Relaxed crystal structures

Na3Sr2IrO6 (C2/m), relaxed in r2SCAN:
{"group": "C2/m", "cell": {"a": 5.945, "b": 10.311, "c": 5.794, "beta": 109.34}, "sites": [["Na", "2a", 0, 0, 0], ["Na", "4g", 0, 0.3509, 0], ["Sr", "4h", 0, 0.1707, 0.5], ["Ir", "2d", 0, 0.5, 0.5], ["O", "4i", 0.2951, 0, 0.7016], ["O", "8j", 0.2141, 0.3615, 0.7237]]}

NaRuIrO6 (P312), relaxed in HSE06:
{"group": "P312", "cell": {"a": 5.165, "c": 5.091}, "sites": [["Na", "1a", 0, 0, 0], ["Ru", "1d", "1/3", "2/3", 0.5], ["Ir", "1f", "2/3", "1/3", 0.5], ["O", "6l", 0.3786, 0.0023, 0.2988]]}

Na2IrO3 (Immm), relaxed in r2SCAN:
{"group": "Immm", "cell": {"a": 12.589, "b": 3.777, "c": 3.102}, "sites": [["Ir", "2a", 0, 0, 0], ["Na", "4e", 0.3345, 0, 0], ["O", "4e", 0.1504, 0, 0], ["O", "2d", 0, 0.5, 0]]}

NaRuIrO6 (P21/m), relaxed in r2SCAN:
{"group": "P2_1/m", "cell": {"a": 5.261, "b": 7.388, "c": 5.151, "beta": 90.87}, "sites": [["Ru", "2c", 0, 0, 0.5], ["Ir", "2b", 0.5, 0, 0], ["Na", "2e", 0.0492, 0.25, 0.9941], ["O", "2e", 0.5018, 0.25, 0.1127], ["O", "2e", 0.9705, 0.25, 0.4174], ["O", "4f", 0.3, 0.0574, 0.7001], ["O", "4f", 0.8051, 0.0381, 0.8111]]}

Na2IrO4 (P2/c), relaxed in r2SCAN:
{"group": "P2/c", "cell": {"a": 6.113, "b": 6.508, "c": 5.309, "beta": 104.81}, "sites": [["Ir", "2e", 0, 0.1283, 0.25], ["Na", "2e", 0, 0.6185, 0.25], ["Na", "2f", 0.5, 0.2391, 0.25], ["O", "4g", 0.17, 0.0958, -0.0126], ["O", "4g", 0.201, 0.3231, 0.4263]]}

Na2IrO4 (P-1), relaxed in r2SCAN:
{"group": "P-1", "cell": {"a": 5.257, "b": 6.057, "c": 6.553, "alpha": 116.28, "beta": 91.76, "gamma": 89.95}, "sites": [["Na", "2i", 0.246, 0.4571, 0.3257], ["Na", "2i", 0.2524, 0.8954, 0.0654], ["Ir", "2i", 0.2572, 0.0068, 0.6325], ["O", "2i", 0.0596, 0.1866, 0.4807], ["O", "2i", 0.1574, 0.2086, 0.9226], ["O", "2i", 0.3956, 0.7783, 0.7178], ["O", "2i", 0.4275, 0.8124, 0.3327]]}

Na2IrO4 (C2/c), relaxed in r2SCAN:
{"group": "C2/c", "cell": {"a": 10.094, "b": 6.719, "c": 5.248, "beta": 91.9}, "sites": [["Na", "8f", 0.1895, 0.1282, 0.2411], ["Ir", "4e", 0, 0.6276, 0.25], ["O", "8f", 0.1033, 0.4138, 0.0668], ["O", "8f", 0.1192, 0.1863, 0.6435]]}

NaIrSbO6 (P2/c), relaxed in r2SCAN:
{"group": "P2/c", "cell": {"a": 5.041, "b": 9.005, "c": 5.279, "beta": 89.93}, "sites": [["Ir", "2e", 0, 0.0845, 0.25], ["Sb", "2e", 0, 0.4216, 0.25], ["Na", "2f", 0.5, 0.743, 0.25], ["O", "4g", 0.2134, 0.7572, 0.626], ["O", "4g", 0.2007, 0.9385, 0.0573], ["O", "4g", 0.2155, 0.5681, 0.0615]]}

RbNaIrO4 (P-1), relaxed in r2SCAN:
{"group": "P-1", "cell": {"a": 5.294, "b": 6.721, "c": 6.576, "alpha": 104.32, "beta": 90.61, "gamma": 85.26}, "sites": [["Rb", "2i", 0.1951, 0.4859, 0.2605], ["Na", "2i", 0.2527, 0.9779, 0.1107], ["Ir", "2i", 0.2521, 0.0016, 0.6293], ["O", "2i", 0.0477, 0.1533, 0.4422], ["O", "2i", 0.1146, 0.1831, 0.8692], ["O", "2i", 0.3952, 0.8201, 0.7751], ["O", "2i", 0.4509, 0.8453, 0.3689]]}

RbNaIrO4 (P2/c), relaxed in r2SCAN:
{"group": "P2/c", "cell": {"a": 7.17, "b": 6.51, "c": 5.295, "beta": 112.92}, "sites": [["Ir", "2e", 0, 0.1305, 0.25], ["Na", "2e", 0, 0.619, 0.25], ["Rb", "2f", 0.5, 0.3053, 0.25], ["O", "4g", 0.1489, 0.0947, 0.0134], ["O", "4g", 0.1808, 0.3263, 0.4645]]}

RbNaIrO4 (Cm), relaxed in r2SCAN:
{"group": "Cm", "cell": {"a": 10.727, "b": 5.826, "c": 7.774, "beta": 91.45}, "sites": [["Na", "2a", 0, 0, 0], ["Na", "2a", 0.6067, 0, 0.1237], ["Rb", "2a", 0.0118, 0, 0.4924], ["Rb", "2a", 0.338, 0, 0.8586], ["Ir", "2a", 0.3265, 0, 0.2903], ["Ir", "2a", 0.6806, 0, 0.709], ["O", "2a", 0.3316, 0, 0.5157], ["O", "2a", 0.1789, 0, 0.1833], ["O", "4b", 0.429, 0.2148, 0.1912], ["O", "2a", 0.6371, 0, 0.4897], ["O", "2a", 0.8412, 0, 0.7719], ["O", "4b", 0.5996, 0.2135, 0.8416]]}
